Relaxed structures: ZrC on InAs(001)

The contact is strained to fit the semiconductor's face, in one or more orientations, and the learned potential PET-MAD chose the terminations. DFT then relaxed each cell, with the semiconductor's middle held.

A periodic cell with two interfaces (As45C45In42Zr54), relaxed in r2SCAN:
186
Lattice="4.319 4.319 0 -12.9569 8.6379 0 5.5976 -0.6401 41.533" pbc="T T T"
In -2.16 2.16 0.763
In 2.16 2.16 0.763
In -6.478 6.478 0.763
In -2.16 6.478 0.763
In -6.478 10.797 0.763
As -2.16 4.319 2.291
As 2.159 4.319 2.291
As -10.797 8.638 2.291
As -6.478 8.638 2.291
As -2.159 8.638 2.291
In -4.319 4.319 3.817
In 0 4.319 3.817
In 4.319 4.319 3.817
In -8.638 8.638 3.817
In -4.319 8.638 3.817
As 0 2.159 5.344
As -8.638 6.478 5.344
As -4.319 6.478 5.344
As 0 6.478 5.344
As -8.638 10.797 5.344
In -2.178 2.21 6.809
In 2.182 2.116 6.906
In -2.15 6.409 6.85
In -6.493 6.515 6.909
In -6.476 10.808 6.926
As 2.008 4.369 8.258
As -2.013 8.592 8.275
As -2.206 4.276 8.414
As -10.708 8.598 8.531
As -6.525 8.695 8.512
In 4.189 4.556 9.626
In -4.176 8.479 9.696
In -0.041 4.312 9.898
In -4.336 4.254 10.009
In -9.984 7.94 11.066
In -7.211 9.319 11.05
As 0.143 2.164 11.446
As -4.141 6.482 11.441
As 3.798 2.811 11.505
As -0.361 6.375 11.467
As -3.414 10.251 11.495
Zr 2.395 1.592 13.428
Zr -5.788 5.445 13.44
Zr -4.767 8.775 13.42
Zr -0.04 3.97 13.499
Zr 3.406 4.896 13.46
Zr -2.395 6.319 13.507
Zr -8.191 7.752 13.5
Zr -7.241 11.127 13.498
Zr 0.97 7.291 13.575
C 1.885 3.465 14.545
C -2.904 8.241 14.548
C -1.401 2.528 14.614
C 5.235 4.422 14.573
C -3.839 4.918 14.584
C -6.253 7.269 14.567
C -8.661 9.712 14.598
C -5.281 10.645 14.595
C -0.422 5.907 14.676
Zr 0.468 2.016 16.085
Zr 3.828 2.975 16.089
Zr -1.92 4.423 16.105
Zr 1.427 5.375 16.098
Zr -4.343 6.823 16.073
Zr -0.976 7.778 16.09
Zr -10.096 8.262 16.081
Zr -6.738 9.21 16.078
Zr -3.381 10.176 16.079
C 2.389 1.538 17.311
C -0.007 3.943 17.33
C 3.353 4.901 17.319
C -5.771 5.38 17.312
C -2.41 6.343 17.318
C 0.957 7.309 17.336
C -8.175 7.774 17.317
C -4.813 8.736 17.305
C -7.217 11.135 17.317
Zr -1.453 2.496 18.702
Zr 1.906 3.453 18.705
Zr 5.263 4.411 18.703
Zr -3.859 4.892 18.694
Zr -0.494 5.856 18.707
Zr -6.262 7.293 18.696
Zr -2.902 8.252 18.698
Zr -8.654 9.69 18.696
Zr -5.3 10.655 18.691
C 0.464 2.014 20.011
C 3.821 2.975 20.009
C -1.934 4.415 20.009
C 1.424 5.37 20.012
C -4.338 6.818 20.004
C -0.983 7.773 20.004
C -10.094 8.254 20.008
C -6.734 9.209 20.007
C -3.377 10.171 20.006
Zr 2.386 1.532 21.321
Zr -0.014 3.934 21.317
Zr 3.346 4.893 21.319
Zr -2.421 6.33 21.307
Zr 0.945 7.294 21.317
Zr -8.175 7.775 21.315
Zr -4.818 8.736 21.31
Zr -1.461 9.689 21.314
Zr -7.217 11.132 21.323
C 4.304 1.053 22.697
C 1.897 3.449 22.706
C 5.26 4.413 22.7
C -3.873 4.879 22.678
C -0.506 5.843 22.688
C 2.853 6.805 22.697
C -6.263 7.29 22.702
C -2.907 8.246 22.694
C -5.299 10.651 22.705
Zr 0.466 2.011 23.929
Zr 3.815 2.977 23.934
Zr 7.183 3.936 23.931
Zr -1.935 4.41 23.921
Zr 1.422 5.369 23.934
Zr -4.342 6.808 23.917
Zr -0.987 7.756 23.908
Zr -6.739 9.214 23.928
Zr -3.386 10.176 23.935
C -2.472 6.259 25.336
C 2.363 1.543 25.411
C 5.752 2.481 25.415
C 3.336 4.923 25.439
C 0.907 7.241 25.403
C -8.148 7.769 25.443
C -1.482 9.674 25.423
C -0.027 3.949 25.466
C -4.801 8.741 25.463
Zr -3.857 4.868 26.44
Zr 4.325 1.07 26.507
Zr 5.27 4.443 26.512
Zr -0.532 5.878 26.516
Zr -2.883 8.228 26.501
Zr 1.849 3.444 26.587
Zr 2.862 6.751 26.556
Zr -6.326 7.306 26.566
Zr -5.338 10.605 26.586
As 0.621 2.042 28.506
As -2.915 6.186 28.549
As -6.812 9.254 28.512
As 1.269 5.696 28.567
As -3.021 9.971 28.565
In 4.15 2.861 28.935
In 7.071 4.41 28.951
In -5.114 5.839 30.009
In -0.865 5.883 30.136
In -5.022 10.005 30.298
In 3.193 5.971 30.383
As 3.476 3.583 31.456
As 7.706 3.719 31.474
As -0.819 8.045 31.629
As -5.141 7.847 31.73
As -0.944 3.825 31.766
In 5.589 3.663 33.045
In 1.325 3.61 33.081
In -7.393 8.039 33.074
In -2.969 8.004 33.174
In 1.238 8.025 33.262
As 5.588 1.536 34.641
As 5.604 5.796 34.642
As -3.054 10.198 34.649
As 1.295 5.783 34.653
As -3.035 5.873 34.726
In 3.438 1.519 36.189
In -0.881 5.838 36.189
In 3.438 5.838 36.189
In -5.2 10.157 36.189
In -0.881 10.157 36.189
As -0.881 3.679 37.715
As 3.438 3.679 37.715
As 7.757 3.679 37.715
As -5.2 7.998 37.715
As -0.881 7.998 37.715
In 1.279 3.679 39.242
In 5.598 3.679 39.242
In -7.359 7.998 39.242
In -3.04 7.998 39.242
In 1.279 7.998 39.242
As 5.598 1.519 40.769
As -3.04 5.838 40.769
As 1.279 5.838 40.769
As 5.598 5.838 40.769
As -3.04 10.157 40.769

A periodic cell with two interfaces (As56C48In48Zr60), relaxed in r2SCAN:
212
Lattice="4.319 8.6379 0 -8.6379 8.6379 0 2.4699 -7.3229 39.3493" pbc="T T T"
In -2.159 2.16 0.763
In -6.478 6.478 0.763
In -2.16 6.478 0.763
In 2.159 6.478 0.763
In -6.478 10.797 0.763
In -2.159 10.797 0.763
As -2.159 4.319 2.291
As 2.16 4.319 2.291
As -6.478 8.638 2.291
As -2.159 8.638 2.291
As 2.159 8.638 2.291
As -2.159 12.957 2.291
In 0 0 3.817
In -4.319 4.319 3.817
In 0 4.319 3.817
In -4.319 8.638 3.817
In 0 8.638 3.817
In -4.319 12.957 3.817
As 0 2.159 5.344
As -4.319 6.478 5.344
As 0 6.478 5.344
As -4.319 10.797 5.344
As 0 10.797 5.344
As -4.319 15.116 5.344
In 2.158 2.215 6.842
In -2.184 2.227 6.891
In -6.468 6.408 6.891
In -2.168 6.352 6.865
In 2.157 6.386 6.851
In -2.137 10.977 6.906
As -2.127 8.628 8.178
As 2.141 8.601 8.252
As -6.561 8.668 8.289
As 2.26 4.289 8.49
As -2.152 4.3 8.571
As -1.772 13.039 8.585
In -4.28 8.773 9.601
In -0.012 8.443 9.715
In -0.084 0.06 9.842
In -4.064 13.115 9.854
In 0.098 4.08 10.062
In -3.829 4.402 10.763
As -3.831 10.827 11.319
As -1.191 1.966 11.414
As -0.109 6.406 11.409
As 2.108 1.931 11.471
As 3.95 6.619 11.451
As -4.851 7.189 11.537
As -0.445 10.307 11.484
Zr -1.105 -0.177 13.477
Zr -2.913 2.678 13.469
Zr 0.367 2.7 13.549
Zr 1.797 5.638 13.494
Zr -6.498 8.426 13.468
Zr -0.008 8.43 13.493
Zr -3.284 8.46 13.504
Zr -1.832 11.303 13.53
Zr -4.703 5.553 13.559
Zr -1.457 5.584 13.563
Zr -5.08 11.346 13.638
Zr -3.617 14.182 13.633
C 0.465 0.804 14.671
C -4.564 3.631 14.726
C -1.325 3.669 14.697
C 1.913 3.719 14.734
C -6.36 6.534 14.715
C -3.135 6.561 14.686
C -4.92 9.398 14.686
C -1.67 9.423 14.691
C 1.557 9.429 14.676
C 0.11 6.518 14.755
C 3.375 6.54 14.752
C -3.476 12.29 14.777
Zr 0.589 -1.128 16.21
Zr -1.211 1.74 16.186
Zr 2.022 1.739 16.232
Zr -6.229 4.603 16.233
Zr -3.002 4.601 16.197
Zr 0.23 4.63 16.194
Zr 3.464 4.635 16.239
Zr -4.805 7.501 16.211
Zr -1.557 7.502 16.202
Zr 1.674 7.511 16.187
Zr -3.363 10.368 16.226
Zr -0.118 10.37 16.184
C -1.066 -0.162 17.504
C 2.176 -0.164 17.507
C -2.868 2.713 17.5
C 0.372 2.708 17.505
C 3.608 2.705 17.515
C -4.663 5.594 17.506
C -1.434 5.595 17.512
C 1.81 5.596 17.516
C 5.055 5.595 17.52
C -3.226 8.463 17.508
C 0.012 8.466 17.5
C -1.787 11.344 17.515
Zr -2.74 0.798 18.88
Zr 0.496 0.796 18.895
Zr -4.537 3.672 18.895
Zr -1.301 3.674 18.876
Zr 1.934 3.678 18.893
Zr -6.338 6.561 18.898
Zr -3.096 6.555 18.887
Zr 0.141 6.555 18.884
Zr 3.378 6.562 18.894
Zr -4.897 9.433 18.906
Zr -1.657 9.435 18.891
Zr -3.459 12.316 18.9
C 0.63 -1.113 20.269
C -1.174 1.767 20.27
C 2.067 1.769 20.286
C -6.209 4.644 20.278
C -2.979 4.641 20.268
C 0.265 4.63 20.259
C 3.511 4.63 20.271
C -4.763 7.523 20.275
C -1.529 7.532 20.273
C 1.699 7.524 20.266
C -3.332 10.403 20.291
C -0.092 10.396 20.275
Zr 0.761 -3.011 21.57
Zr -1.038 -0.155 21.575
Zr 2.199 -0.151 21.603
Zr -2.832 2.732 21.568
Zr 0.407 2.728 21.567
Zr 3.65 2.728 21.578
Zr -4.638 5.636 21.56
Zr -1.387 5.606 21.565
Zr 1.839 5.605 21.572
Zr -3.182 8.496 21.581
Zr 0.05 8.498 21.557
Zr -1.756 11.375 21.597
C 2.3 -2.018 23.039
C -1.285 3.73 23.027
C -3.049 6.569 23.037
C 3.374 6.574 23.011
C -2.727 0.839 23.073
C 0.513 0.773 23.08
C 3.768 0.813 23.139
C -4.524 3.678 23.115
C 1.948 3.683 23.064
C 5.226 3.694 23.095
C 0.181 6.488 23.054
C -1.629 9.469 23.105
Zr -1.146 1.787 24.217
Zr -6.187 4.721 24.222
Zr -2.906 4.68 24.208
Zr 3.526 4.667 24.195
Zr -4.718 7.54 24.248
Zr -1.458 7.534 24.209
Zr 1.707 7.517 24.229
Zr 0.592 -1.108 24.298
Zr 2.09 1.746 24.268
Zr -4.385 1.799 24.287
Zr 0.306 4.626 24.305
Zr -3.249 10.415 24.328
As -2.814 8.362 26.223
As -1.396 0.131 26.318
As -1.65 3.639 26.343
As 2.307 -0.649 26.365
As -5.994 3.158 26.36
As 2.608 3.212 26.449
As 2.701 6.035 26.388
In 0.104 7.703 27.022
In -3.85 3.414 27.933
In 4.8 3.373 27.96
In 0.408 3.495 28.048
In 0.323 -0.854 28.085
In -4.362 7.828 28.189
As -3.958 1.076 29.167
As 0.289 5.852 29.221
As 0.359 -3.075 29.471
As -4.021 5.573 29.461
As 0.35 1.339 29.556
As 4.608 1.342 29.634
In -1.932 1.292 30.901
In -1.761 5.651 30.903
In 2.39 5.702 30.856
In -1.692 9.885 30.876
In 2.488 -3.072 31.033
In 2.452 1.389 31.123
As -1.859 3.472 32.435
As 2.474 -0.864 32.498
As -1.847 -0.837 32.469
As -6.152 3.383 32.481
As 2.456 3.599 32.503
As -1.836 7.778 32.474
In 0.31 -0.844 34.005
In 4.629 -0.844 34.005
In -4.008 3.475 34.005
In 0.31 3.475 34.005
In 4.629 3.475 34.005
In 0.31 7.793 34.005
As 0.31 -3.004 35.532
As -4.008 1.315 35.532
As 0.31 1.315 35.532
As 4.629 1.315 35.532
As -4.008 5.634 35.532
As 0.31 5.634 35.532
In 2.47 -3.004 37.059
In -1.849 1.315 37.059
In 2.47 1.315 37.059
In -1.849 5.634 37.059
In 2.47 5.634 37.059
In -1.849 9.953 37.059
As 2.47 -5.163 38.586
As -1.849 -0.844 38.586
As 2.47 -0.844 38.586
As -1.849 3.475 38.586
As 2.47 3.475 38.586
As -1.849 7.794 38.586

A periodic cell with two interfaces (As40C43In37Zr49), relaxed in r2SCAN:
169
Lattice="4.319 8.6379 0 -8.6379 4.319 0 -3.2432 1.37 37.1783" pbc="T T T"
In -2.16 2.159 0.763
In -6.478 6.478 0.763
In -2.16 6.478 0.763
In 2.159 6.478 0.763
In -2.159 10.797 0.763
As -6.478 4.319 2.291
As -2.159 4.319 2.291
As -6.478 8.638 2.291
As -2.16 8.638 2.291
As 2.159 8.638 2.291
In -8.638 4.319 3.817
In -4.319 4.319 3.817
In 0 4.319 3.817
In -4.319 8.638 3.817
In 0 8.638 3.817
As -4.319 2.159 5.344
As 0 2.159 5.344
As -4.319 6.478 5.344
As 0 6.478 5.344
As -4.319 10.797 5.344
In -2.125 2.241 6.869
In -2.121 6.394 6.891
In -6.493 6.497 6.856
In 2.146 6.483 6.907
In -2.211 10.885 6.877
As -2.138 8.651 8.265
As -6.654 8.595 8.426
As 2.268 8.702 8.36
As -1.834 4.291 8.534
As -6.366 4.409 8.476
In -4.334 8.193 9.555
In -4.111 3.715 9.709
In -0.109 9.528 9.714
In 0.16 3.621 10.429
In -7.814 5.009 10.631
Zr 2.439 7.992 10.898
As -3.758 6.128 11.207
As -0.208 7.123 11.225
As -5.085 9.971 11.338
As -2.801 2.99 12.364
As -1.723 10.571 12.355
C 0.455 4.106 13.082
Zr -5.062 4.295 13.147
C -7.108 5.229 13.086
Zr -1.643 5.251 13.15
C -0.65 7.305 13.145
C 2.584 8.369 13.056
Zr -0.509 1.922 13.156
C -3.929 6.309 13.165
Zr -6.09 7.358 13.199
Zr -2.885 8.34 13.204
Zr 0.502 9.287 13.18
C -4.962 9.478 13.215
Zr -3.951 11.742 13.199
Zr 1.506 6.141 13.255
C -4.969 4.096 15.35
C -1.727 5.159 15.364
Zr -3.894 6.24 15.444
C -9.286 6.259 15.384
C -6.064 7.335 15.403
C -2.804 8.423 15.365
C 0.44 9.492 15.371
C -3.886 11.665 15.422
Zr -2.806 3.006 15.474
Zr -7.14 5.177 15.479
Zr -0.633 7.322 15.463
Zr -8.22 8.39 15.477
Zr -4.973 9.517 15.465
C -7.123 10.561 15.461
Zr -1.718 10.587 15.494
Zr -6.039 12.738 15.479
C -2.813 3.019 17.712
C -3.89 6.254 17.743
C -0.649 7.333 17.734
C -1.73 10.57 17.713
Zr -4.964 4.107 17.769
C -7.127 5.182 17.765
Zr -1.741 5.179 17.753
Zr -9.286 6.253 17.771
Zr -6.042 7.33 17.765
C -8.204 8.409 17.761
Zr -2.813 8.407 17.765
C -4.958 9.492 17.774
Zr 0.432 9.49 17.758
Zr -7.129 10.567 17.767
Zr -3.89 11.651 17.77
C -6.04 12.738 17.766
Zr -0.64 7.33 20.049
Zr -2.809 3.016 20.056
C -4.976 4.101 20.093
Zr -7.125 5.17 20.07
C -1.73 5.168 20.064
C -9.285 6.255 20.137
Zr -3.891 6.253 20.069
C -6.054 7.334 20.136
Zr -8.205 8.422 20.069
C -2.81 8.421 20.078
Zr -4.972 9.499 20.068
C 0.433 9.502 20.06
C -7.125 10.571 20.1
Zr -1.729 10.577 20.069
C -3.886 11.659 20.132
Zr -6.049 12.724 20.074
Zr -1.734 5.153 22.336
Zr -9.282 6.25 22.35
C -0.643 7.333 22.335
Zr -2.817 8.427 22.348
Zr 0.441 9.517 22.338
C -2.808 3.018 22.445
Zr -4.987 4.093 22.375
C -3.902 6.26 22.445
Zr -6.055 7.326 22.356
Zr -7.114 10.576 22.4
C -1.744 10.581 22.442
Zr -3.88 11.663 22.37
C -7.129 5.177 22.523
C -8.206 8.396 22.515
C -4.955 9.487 22.491
C -6.033 12.744 22.497
Zr -0.684 7.35 24.472
Zr -2.9 3.071 24.644
C -1.758 5.208 24.632
Zr -3.719 6.225 24.64
C 0.398 9.498 24.61
C -2.734 8.362 24.723
Zr -4.909 9.466 24.678
Zr -1.585 10.44 24.698
C -7.164 10.583 24.687
C -4.932 4.1 24.795
Zr -7.008 5.129 24.754
Zr -8.339 8.631 24.752
Zr -6.293 12.725 24.752
As -3.894 11.631 25.518
As -6.015 7.368 25.605
As -9.366 6.3 25.803
As -7.667 10.994 26.581
In -1.999 7.68 27.038
In -5.193 4.242 27.082
As -1.388 10.24 27.646
In -7.447 5.675 28.336
In -3.397 5.763 28.665
In -6.533 9.85 28.718
In -3.688 10.135 29.047
In 0.678 9.926 29.188
As -7.521 7.779 30.111
As -3.169 3.609 30.293
As -7.606 3.74 30.341
As -7.533 11.952 30.283
As -3.278 7.821 30.37
In -5.403 3.529 31.834
In -9.722 7.848 31.834
In -5.403 7.848 31.834
In -1.084 7.848 31.834
In -5.403 12.167 31.834
As -9.722 5.689 33.361
As -5.403 5.689 33.361
As -1.084 5.689 33.361
As -5.403 10.008 33.361
As -1.084 10.008 33.361
In -7.562 5.689 34.888
In -3.243 5.689 34.888
In -7.562 10.008 34.888
In -3.243 10.008 34.888
In 1.076 10.008 34.888
As -3.243 3.529 36.415
As -7.562 7.848 36.415
As -3.243 7.848 36.415
As -7.562 12.167 36.415
As -3.243 12.167 36.415
